Relaxed structures from a DFT study of interstitial F at the 30° Shockley partial in Ge (Fd-3m)

They can include metastable forms and reference structures, such as a clean host or a free molecule. Learned potentials proposed many of the starting structures, and made any amorphous part.

The defect in the perfect supercell (FGe576, charge -1), relaxed in r2SCAN:
577
Lattice="20.8635 -19.6703 0 20.8635 19.6703 0 0 0 16.0607" pbc="T T T"
Ge 20.867 -17.208 0.001
Ge 23.182 -16.394 0.002
Ge 16.223 -13.931 0.001
Ge 23.171 -13.937 0.001
Ge 18.54 -13.112 0.002
Ge 25.486 -13.123 0.003
Ge 11.589 -10.656 -0.001
Ge 18.535 -10.655 0
Ge 25.471 -10.667 0.002
Ge 27.784 -9.851 0.011
Ge 13.905 -9.835 0
Ge 20.851 -9.835 0.002
Ge 13.905 -7.377 -0.001
Ge 20.842 -7.378 0.001
Ge 27.701 -7.394 0.036
Ge 9.274 -6.557 0.001
Ge 16.22 -6.556 0.001
Ge 23.154 -6.556 0.005
Ge 9.277 -4.099 0
Ge 16.225 -4.098 -0.001
Ge 23.171 -4.099 0
Ge 37.131 -4.078 0.012
Ge 4.646 -3.278 0.002
Ge 11.592 -3.278 0.001
Ge 18.541 -3.277 0.001
Ge 25.489 -3.278 0.002
Ge 32.474 -3.29 0.005
Ge 4.643 -0.821 0.001
Ge 11.593 -0.82 0
Ge 18.545 -0.819 0
Ge 25.497 -0.82 -0.001
Ge 39.426 -0.808 0.003
Ge 0.014 0.005 0.003
Ge 6.959 -0.001 0.002
Ge 13.91 0.001 0.001
Ge 20.861 0.001 0.001
Ge 27.815 -0.003 0.001
Ge 34.779 0.006 0.003
Ge 6.955 2.456 0.001
Ge 13.912 2.458 0
Ge 20.865 2.458 0
Ge 27.819 2.456 -0.001
Ge 34.773 2.464 0.002
Ge 9.273 3.276 0.001
Ge 16.229 3.277 0.002
Ge 23.182 3.278 0.001
Ge 30.136 3.275 0
Ge 37.092 3.283 0.002
Ge 9.269 5.734 0.001
Ge 16.233 5.735 0.003
Ge 23.185 5.735 0
Ge 30.137 5.734 -0.001
Ge 11.591 6.552 0.002
Ge 18.55 6.556 0.002
Ge 25.502 6.555 0.001
Ge 32.453 6.556 0
Ge 11.59 9.013 0.02
Ge 18.557 9.014 0.003
Ge 25.504 9.012 0
Ge 20.874 9.835 0.003
Ge 27.82 9.834 0.001
Ge 20.884 12.293 0.004
Ge 27.823 12.291 0
Ge 16.308 13.129 0.024
Ge 23.198 13.115 0.003
Ge 23.195 15.572 0.002
Ge 18.581 16.404 0.008
Ge 29.997 -6.562 0.087
Ge 14.002 12.277 0.077
Ge 19.705 -16.39 2.009
Ge 19.698 -13.934 2.008
Ge 26.653 -13.938 2.008
Ge 15.064 -13.112 2.009
Ge 22.014 -13.116 2.01
Ge 15.063 -10.655 2.007
Ge 22.007 -10.659 2.009
Ge 28.962 -10.664 2.011
Ge 10.431 -9.836 2.008
Ge 17.378 -9.834 2.009
Ge 24.321 -9.839 2.013
Ge 10.433 -7.378 2.006
Ge 17.375 -7.376 2.008
Ge 24.29 -7.382 2.022
Ge 31.289 -7.395 2.011
Ge 12.747 -6.556 2.007
Ge 19.689 -6.555 2.01
Ge 26.591 -6.553 2.044
Ge 33.605 -6.541 2.015
Ge 5.803 -4.1 2.008
Ge 12.751 -4.098 2.007
Ge 19.698 -4.098 2.007
Ge 26.655 -4.097 2.005
Ge 33.63 -4.088 2.017
Ge 8.119 -3.279 2.009
Ge 15.066 -3.277 2.008
Ge 22.015 -3.277 2.009
Ge 28.983 -3.284 2.004
Ge 35.948 -3.269 2.013
Ge 1.17 -0.817 2.01
Ge 8.118 -0.821 2.008
Ge 15.069 -0.819 2.007
Ge 22.021 -0.82 2.007
Ge 28.98 -0.824 2.004
Ge 35.941 -0.813 2.009
Ge 3.485 0.001 2.01
Ge 10.434 0 2.009
Ge 17.386 0.001 2.009
Ge 24.338 0 2.008
Ge 31.298 -0.003 2.008
Ge 38.258 0.005 2.01
Ge 3.479 2.458 2.008
Ge 10.433 2.457 2.008
Ge 17.388 2.459 2.008
Ge 24.342 2.457 2.007
Ge 31.298 2.456 2.006
Ge 38.252 2.462 2.008
Ge 5.796 3.276 2.01
Ge 12.751 3.277 2.009
Ge 19.705 3.279 2.009
Ge 26.659 3.275 2.009
Ge 33.613 3.281 2.01
Ge 12.752 5.735 2.01
Ge 19.709 5.736 2.009
Ge 26.661 5.733 2.007
Ge 33.612 5.738 2.008
Ge 8.107 6.55 2.01
Ge 15.07 6.555 2.01
Ge 22.026 6.556 2.009
Ge 28.977 6.554 2.008
Ge 15.073 9.013 2.012
Ge 22.03 9.013 2.01
Ge 28.979 9.012 2.007
Ge 10.417 9.822 2.021
Ge 17.394 9.835 2.01
Ge 24.347 9.834 2.01
Ge 17.432 12.294 2.034
Ge 24.352 12.291 2.01
Ge 19.74 13.119 2.018
Ge 26.667 13.113 2.01
Ge 19.728 15.576 2.016
Ge 22.041 16.396 2.013
Ge 20.865 -17.212 4.015
Ge 23.182 -16.393 4.016
Ge 16.224 -13.933 4.015
Ge 23.177 -13.935 4.015
Ge 18.539 -13.113 4.016
Ge 25.494 -13.116 4.016
Ge 11.588 -10.656 4.015
Ge 18.535 -10.656 4.015
Ge 25.488 -10.659 4.015
Ge 13.903 -9.834 4.016
Ge 20.85 -9.835 4.017
Ge 27.805 -9.838 4.019
Ge 13.902 -7.377 4.014
Ge 20.84 -7.378 4.02
Ge 27.807 -7.381 4.014
Ge 9.277 -6.557 4.015
Ge 16.215 -6.555 4.014
Ge 23.15 -6.555 4.028
Ge 30.128 -6.557 4.019
Ge 9.278 -4.099 4.015
Ge 16.224 -4.097 4.015
Ge 23.177 -4.098 4.014
Ge 30.139 -4.1 4.015
Ge 37.103 -4.096 4.019
Ge 4.647 -3.278 4.018
Ge 11.593 -3.278 4.016
Ge 18.54 -3.276 4.016
Ge 25.496 -3.276 4.016
Ge 32.456 -3.276 4.022
Ge 4.643 -0.821 4.016
Ge 11.594 -0.82 4.015
Ge 18.544 -0.819 4.015
Ge 25.499 -0.819 4.014
Ge 32.459 -0.819 4.016
Ge 39.416 -0.818 4.016
Ge 0.006 0.001 4.017
Ge 6.959 -0.001 4.017
Ge 13.91 0.001 4.016
Ge 20.861 0.001 4.016
Ge 27.818 -0.005 4.015
Ge 34.776 0.003 4.017
Ge 6.956 2.457 4.016
Ge 13.911 2.458 4.016
Ge 20.865 2.459 4.015
Ge 27.82 2.454 4.014
Ge 34.774 2.46 4.015
Ge 9.273 3.276 4.017
Ge 16.228 3.279 4.017
Ge 23.182 3.278 4.016
Ge 30.136 3.275 4.015
Ge 37.09 3.28 4.017
Ge 9.271 5.733 4.016
Ge 16.23 5.737 4.017
Ge 23.185 5.735 4.015
Ge 30.137 5.733 4.014
Ge 11.588 6.552 4.019
Ge 18.548 6.556 4.017
Ge 25.503 6.553 4.016
Ge 32.452 6.557 4.016
Ge 11.591 9.008 4.021
Ge 18.551 9.014 4.018
Ge 25.505 9.011 4.016
Ge 13.907 9.834 4.018
Ge 20.87 9.835 4.018
Ge 27.821 9.833 4.016
Ge 13.909 12.29 4.018
Ge 20.884 12.292 4.025
Ge 27.827 12.29 4.014
Ge 16.231 13.117 4.017
Ge 23.198 13.114 4.021
Ge 23.196 15.572 4.018
Ge 18.557 16.395 4.018
Ge 19.704 -16.391 6.024
Ge 19.7 -13.934 6.022
Ge 26.655 -13.936 6.022
Ge 15.063 -13.113 6.023
Ge 22.017 -13.114 6.023
Ge 15.061 -10.656 6.022
Ge 22.012 -10.657 6.021
Ge 28.971 -10.659 6.022
Ge 10.431 -9.835 6.024
Ge 17.376 -9.835 6.023
Ge 24.328 -9.836 6.022
Ge 31.288 -9.838 6.025
Ge 10.432 -7.378 6.022
Ge 17.367 -7.377 6.021
Ge 24.329 -7.379 6.021
Ge 31.292 -7.381 6.025
Ge 12.746 -6.556 6.023
Ge 19.678 -6.555 6.021
Ge 26.649 -6.557 6.021
Ge 33.611 -6.555 6.028
Ge 5.807 -4.1 6.022
Ge 12.75 -4.098 6.022
Ge 19.699 -4.097 6.021
Ge 26.656 -4.099 6.021
Ge 33.621 -4.098 6.025
Ge 8.121 -3.278 6.024
Ge 15.066 -3.277 6.023
Ge 22.017 -3.275 6.022
Ge 28.975 -3.281 6.024
Ge 35.938 -3.275 6.025
Ge 1.166 -0.82 6.023
Ge 8.119 -0.821 6.022
Ge 15.068 -0.819 6.023
Ge 22.021 -0.818 6.022
Ge 28.979 -0.823 6.022
Ge 35.937 -0.818 6.023
Ge 3.482 0 6.024
Ge 10.435 0 6.024
Ge 17.385 0.002 6.024
Ge 24.338 0.001 6.022
Ge 31.296 0 6.024
Ge 38.254 0.002 6.024
Ge 3.479 2.457 6.022
Ge 10.434 2.457 6.023
Ge 17.388 2.459 6.023
Ge 24.342 2.458 6.022
Ge 31.297 2.457 6.022
Ge 38.251 2.459 6.022
Ge 5.795 3.277 6.024
Ge 12.751 3.277 6.025
Ge 19.705 3.278 6.024
Ge 26.66 3.274 6.024
Ge 33.613 3.279 6.024
Ge 12.752 5.734 6.024
Ge 19.708 5.735 6.023
Ge 26.662 5.732 6.023
Ge 33.611 5.736 6.022
Ge 8.109 6.554 6.024
Ge 15.068 6.557 6.025
Ge 22.026 6.555 6.024
Ge 28.978 6.553 6.024
Ge 15.071 9.015 6.024
Ge 22.029 9.012 6.023
Ge 28.979 9.011 6.023
Ge 17.389 9.836 6.025
Ge 24.347 9.833 6.024
Ge 17.39 12.293 6.024
Ge 24.36 12.29 6.021
Ge 19.71 13.116 6.024
Ge 26.672 13.113 6.023
Ge 19.716 15.573 6.023
Ge 22.033 16.393 6.024
Ge 20.865 -17.211 8.029
Ge 23.182 -16.392 8.03
Ge 16.223 -13.933 8.029
Ge 23.177 -13.935 8.029
Ge 18.539 -13.114 8.03
Ge 25.494 -13.116 8.03
Ge 11.588 -10.656 8.03
Ge 18.535 -10.657 8.028
Ge 25.488 -10.659 8.027
Ge 13.904 -9.835 8.031
Ge 20.849 -9.836 8.027
Ge 27.805 -9.838 8.027
Ge 13.902 -7.377 8.03
Ge 20.835 -7.378 8.021
Ge 27.806 -7.381 8.027
Ge 9.276 -6.557 8.032
Ge 16.216 -6.555 8.032
Ge 23.145 -6.555 8.013
Ge 30.13 -6.557 8.036
Ge 9.277 -4.099 8.03
Ge 16.224 -4.097 8.03
Ge 23.175 -4.098 8.028
Ge 30.138 -4.101 8.032
Ge 37.103 -4.096 8.028
Ge 4.648 -3.278 8.03
Ge 11.593 -3.278 8.031
Ge 18.54 -3.276 8.03
Ge 25.495 -3.275 8.028
Ge 32.455 -3.277 8.03
Ge 4.644 -0.821 8.029
Ge 11.593 -0.82 8.03
Ge 18.544 -0.819 8.03
Ge 25.498 -0.819 8.028
Ge 32.458 -0.819 8.03
Ge 39.416 -0.818 8.029
Ge 0.006 0.002 8.031
Ge 6.959 -0.001 8.03
Ge 13.91 0.001 8.032
Ge 20.861 0.001 8.031
Ge 27.818 -0.005 8.032
Ge 34.775 0.002 8.031
Ge 6.957 2.456 8.029
Ge 13.911 2.459 8.031
Ge 20.865 2.458 8.03
Ge 27.82 2.454 8.031
Ge 34.773 2.459 8.03
Ge 9.273 3.276 8.031
Ge 16.228 3.279 8.032
Ge 23.182 3.277 8.031
Ge 30.137 3.274 8.032
Ge 37.09 3.279 8.03
Ge 9.271 5.733 8.029
Ge 16.231 5.737 8.03
Ge 23.185 5.735 8.03
Ge 30.137 5.733 8.031
Ge 11.588 6.552 8.032
Ge 18.549 6.556 8.031
Ge 25.502 6.554 8.031
Ge 32.452 6.556 8.031
Ge 11.591 9.009 8.027
Ge 18.552 9.013 8.029
Ge 25.505 9.011 8.03
Ge 13.907 9.834 8.034
Ge 20.871 9.834 8.03
Ge 27.821 9.833 8.031
Ge 13.907 12.291 8.038
Ge 20.891 12.292 8.017
Ge 27.825 12.291 8.031
Ge 16.23 13.117 8.033
Ge 23.202 13.114 8.025
Ge 23.197 15.572 8.027
Ge 18.557 16.395 8.03
Ge 19.705 -16.391 10.038
Ge 19.698 -13.934 10.036
Ge 26.653 -13.938 10.036
Ge 15.064 -13.112 10.037
Ge 22.014 -13.116 10.036
Ge 15.062 -10.655 10.037
Ge 22.006 -10.66 10.034
Ge 28.961 -10.664 10.033
Ge 10.431 -9.836 10.039
Ge 17.378 -9.834 10.037
Ge 24.319 -9.84 10.031
Ge 10.432 -7.378 10.038
Ge 17.375 -7.377 10.036
Ge 24.281 -7.383 10.017
Ge 31.285 -7.395 10.047
Ge 12.746 -6.556 10.039
Ge 19.689 -6.555 10.035
Ge 26.578 -6.553 9.991
Ge 33.606 -6.542 10.048
Ge 5.804 -4.1 10.037
Ge 12.751 -4.098 10.038
Ge 19.698 -4.098 10.036
Ge 26.652 -4.097 10.036
Ge 33.63 -4.089 10.033
Ge 8.119 -3.279 10.039
Ge 15.066 -3.277 10.039
Ge 22.015 -3.277 10.036
Ge 28.981 -3.287 10.045
Ge 35.948 -3.27 10.037
Ge 1.171 -0.817 10.035
Ge 8.118 -0.821 10.037
Ge 15.069 -0.819 10.038
Ge 22.02 -0.82 10.037
Ge 28.979 -0.826 10.04
Ge 35.94 -0.813 10.037
Ge 3.486 0.001 10.037
Ge 10.434 0 10.039
Ge 17.385 0.001 10.039
Ge 24.338 0 10.037
Ge 31.298 -0.006 10.041
Ge 38.258 0.005 10.038
Ge 3.48 2.458 10.036
Ge 10.434 2.457 10.037
Ge 17.388 2.459 10.037
Ge 24.341 2.457 10.037
Ge 31.297 2.454 10.04
Ge 38.252 2.462 10.037
Ge 5.796 3.276 10.037
Ge 12.751 3.277 10.04
Ge 19.705 3.278 10.039
Ge 26.659 3.276 10.039
Ge 33.613 3.28 10.037
Ge 12.752 5.736 10.037
Ge 19.709 5.736 10.037
Ge 26.661 5.733 10.038
Ge 33.611 5.737 10.037
Ge 8.107 6.551 10.037
Ge 15.071 6.556 10.04
Ge 22.026 6.556 10.039
Ge 28.977 6.554 10.039
Ge 15.075 9.015 10.035
Ge 22.03 9.013 10.037
Ge 28.979 9.012 10.038
Ge 10.416 9.824 10.03
Ge 17.396 9.835 10.039
Ge 24.347 9.834 10.038
Ge 17.447 12.293 10.003
Ge 24.352 12.291 10.036
Ge 19.75 13.12 10.024
Ge 26.667 13.113 10.038
Ge 19.73 15.577 10.03
Ge 22.043 16.397 10.035
Ge 20.867 -17.208 12.044
Ge 23.182 -16.395 12.045
Ge 16.223 -13.932 12.044
Ge 23.17 -13.939 12.043
Ge 18.54 -13.112 12.045
Ge 25.485 -13.125 12.043
Ge 11.589 -10.656 12.045
Ge 18.535 -10.655 12.044
Ge 25.468 -10.67 12.041
Ge 27.78 -9.854 12.034
Ge 13.905 -9.835 12.046
Ge 20.851 -9.835 12.044
Ge 13.904 -7.377 12.045
Ge 20.842 -7.378 12.043
Ge 27.672 -7.398 11.996
Ge 9.274 -6.557 12.047
Ge 16.219 -6.556 12.046
Ge 23.155 -6.556 12.041
Ge 29.958 -6.572 11.957
Ge 9.277 -4.099 12.045
Ge 16.225 -4.098 12.045
Ge 23.171 -4.099 12.043
Ge 37.134 -4.077 12.033
Ge 4.647 -3.278 12.046
Ge 11.592 -3.278 12.046
Ge 18.541 -3.277 12.045
Ge 25.488 -3.278 12.042
Ge 32.472 -3.297 12.049
Ge 4.643 -0.82 12.044
Ge 11.593 -0.82 12.046
Ge 18.545 -0.82 12.045
Ge 25.497 -0.82 12.044
Ge 32.457 -0.831 12.049
Ge 39.427 -0.807 12.042
Ge 0.015 0.006 12.044
Ge 6.96 0 12.046
Ge 13.909 0.001 12.047
Ge 20.861 0 12.046
Ge 27.815 -0.002 12.045
Ge 34.777 0.004 12.044
Ge 6.956 2.457 12.044
Ge 13.911 2.458 12.046
Ge 20.865 2.458 12.045
Ge 27.818 2.456 12.045
Ge 34.772 2.462 12.043
Ge 9.274 3.277 12.046
Ge 16.229 3.277 12.047
Ge 23.182 3.278 12.046
Ge 30.136 3.275 12.047
Ge 37.092 3.282 12.045
Ge 9.271 5.736 12.043
Ge 16.233 5.735 12.045
Ge 23.185 5.735 12.045
Ge 30.137 5.734 12.045
Ge 11.593 6.556 12.048
Ge 18.55 6.556 12.047
Ge 25.502 6.555 12.046
Ge 32.452 6.556 12.046
Ge 11.593 9.018 12.027
Ge 18.557 9.014 12.043
Ge 25.504 9.012 12.045
Ge 20.874 9.835 12.046
Ge 27.82 9.834 12.046
Ge 14.037 12.284 11.968
Ge 20.884 12.293 12.042
Ge 27.823 12.291 12.045
Ge 16.333 13.131 12.013
Ge 23.198 13.115 12.046
Ge 23.195 15.572 12.044
Ge 18.583 16.405 12.04
Ge 30.134 -4.114 12.064
Ge 13.923 9.828 12.057
F 32.339 -6.641 13.913
Ge 30.688 -7.581 14.048
Ge 19.719 -16.375 14.054
Ge 26.634 -13.953 14.053
Ge 19.705 -13.923 14.053
Ge 15.065 -13.113 14.054
Ge 22.019 -13.11 14.053
Ge 15.063 -10.656 14.052
Ge 22.009 -10.655 14.052
Ge 28.914 -10.701 14.052
Ge 10.431 -9.836 14.054
Ge 17.378 -9.835 14.053
Ge 24.322 -9.838 14.053
Ge 10.432 -7.378 14.053
Ge 17.375 -7.377 14.052
Ge 24.3 -7.381 14.053
Ge 12.747 -6.556 14.054
Ge 19.689 -6.556 14.053
Ge 26.608 -6.557 14.053
Ge 34.213 -6.332 14.051
Ge 5.803 -4.099 14.053
Ge 12.75 -4.099 14.053
Ge 19.698 -4.098 14.052
Ge 26.641 -4.1 14.051
Ge 33.751 -3.944 14.057
Ge 8.119 -3.278 14.054
Ge 15.066 -3.278 14.054
Ge 22.015 -3.278 14.053
Ge 28.959 -3.279 14.053
Ge 36.054 -3.174 14.054
Ge 1.167 -0.819 14.053
Ge 8.118 -0.82 14.053
Ge 15.069 -0.82 14.053
Ge 22.02 -0.82 14.053
Ge 28.976 -0.82 14.052
Ge 35.983 -0.74 14.053
Ge 3.483 -0.003 14.054
Ge 10.434 0 14.054
Ge 17.386 0 14.054
Ge 24.337 0 14.053
Ge 31.295 -0.004 14.054
Ge 38.295 0.043 14.053
Ge 3.473 2.452 14.053
Ge 10.434 2.458 14.053
Ge 17.389 2.458 14.053
Ge 24.341 2.457 14.053
Ge 31.297 2.455 14.052
Ge 38.269 2.49 14.053
Ge 5.789 3.264 14.054
Ge 12.751 3.277 14.055
Ge 19.706 3.278 14.054
Ge 26.658 3.276 14.054
Ge 33.613 3.279 14.054
Ge 12.754 5.736 14.054
Ge 19.709 5.736 14.053
Ge 26.661 5.734 14.053
Ge 33.612 5.736 14.052
Ge 8.086 6.519 14.053
Ge 15.074 6.55 14.056
Ge 22.026 6.556 14.054
Ge 28.977 6.554 14.054
Ge 15.09 9.007 14.054
Ge 22.03 9.014 14.053
Ge 28.979 9.012 14.053
Ge 10.391 9.728 14.055
Ge 17.404 9.835 14.055
Ge 24.347 9.834 14.055
Ge 17.425 12.293 14.053
Ge 24.352 12.292 14.053
Ge 19.736 13.119 14.055
Ge 26.667 13.113 14.054
Ge 19.725 15.577 14.053
Ge 22.039 16.394 14.055
Ge 30.138 -4.104 16.041
Ge 32.459 -0.826 16.057
Ge 13.919 9.821 16.055
